Relaxed point defects in MgHfSi2O7 (Imma)

Each is one defect in a periodic cell, named by the atoms that it adds and removes. Nearby atoms may have rearranged, and its site needn't be the most stable one. Unless it was free, the lattice is the bulk crystal's, which may come from another functional.

One interstitial H atom (HHf4Mg4O28Si8, net moment 1 μB), relaxed in r2SCAN with the lattice free:
45
Lattice="-0.0011 6.4748 0.031 6.6833 -0.0012 -0.003 0.0039 -0.0447 -9.2882" pbc="T T T"
Si 0.023 3.174 -9.256
Si 0.022 6.414 -9.229
O 0.015 4.802 -8.574
O 3.359 4.808 -8.201
O 5.413 0.28 -8.066
O 5.393 2.865 -8.092
O 1.276 0.276 -8.034
O 1.281 2.874 -8.05
H 3.327 0.633 -7.767
O 3.339 1.575 -7.584
Hf 1.691 4.821 -6.952
Si 1.57 1.602 -6.879
Si 5.118 1.602 -6.896
Hf 5 4.845 -6.912
O 6.682 1.605 -6.192
O 2.051 0.288 -5.795
O 4.623 0.282 -5.833
O 2.064 2.901 -5.808
O 4.616 2.907 -5.843
O 0.014 4.835 -5.753
O 3.353 4.828 -5.29
Mg 0.062 3.247 -4.573
Si 3.36 3.201 -4.629
Si 3.358 6.447 -4.597
Mg 0.105 6.402 -4.548
O 3.374 1.588 -3.937
O 0.044 1.583 -3.482
O 4.688 3.498 -3.47
O 2.063 3.497 -3.443
O 2.078 6.14 -3.405
O 4.664 6.139 -3.426
O 0.036 4.83 -2.982
Hf 1.687 1.609 -2.268
Hf 5.037 1.589 -2.347
Si 1.686 4.808 -2.309
Si 5.07 4.805 -2.335
O 3.379 4.744 -1.68
O 1.317 3.505 -1.158
O 5.423 3.502 -1.179
O 5.406 6.123 -1.15
O 3.386 1.549 -1.103
O 1.348 6.125 -1.123
O 0.032 1.586 -0.67
Mg 3.407 6.183 -0.358
Mg 3.473 3.225 -0.048
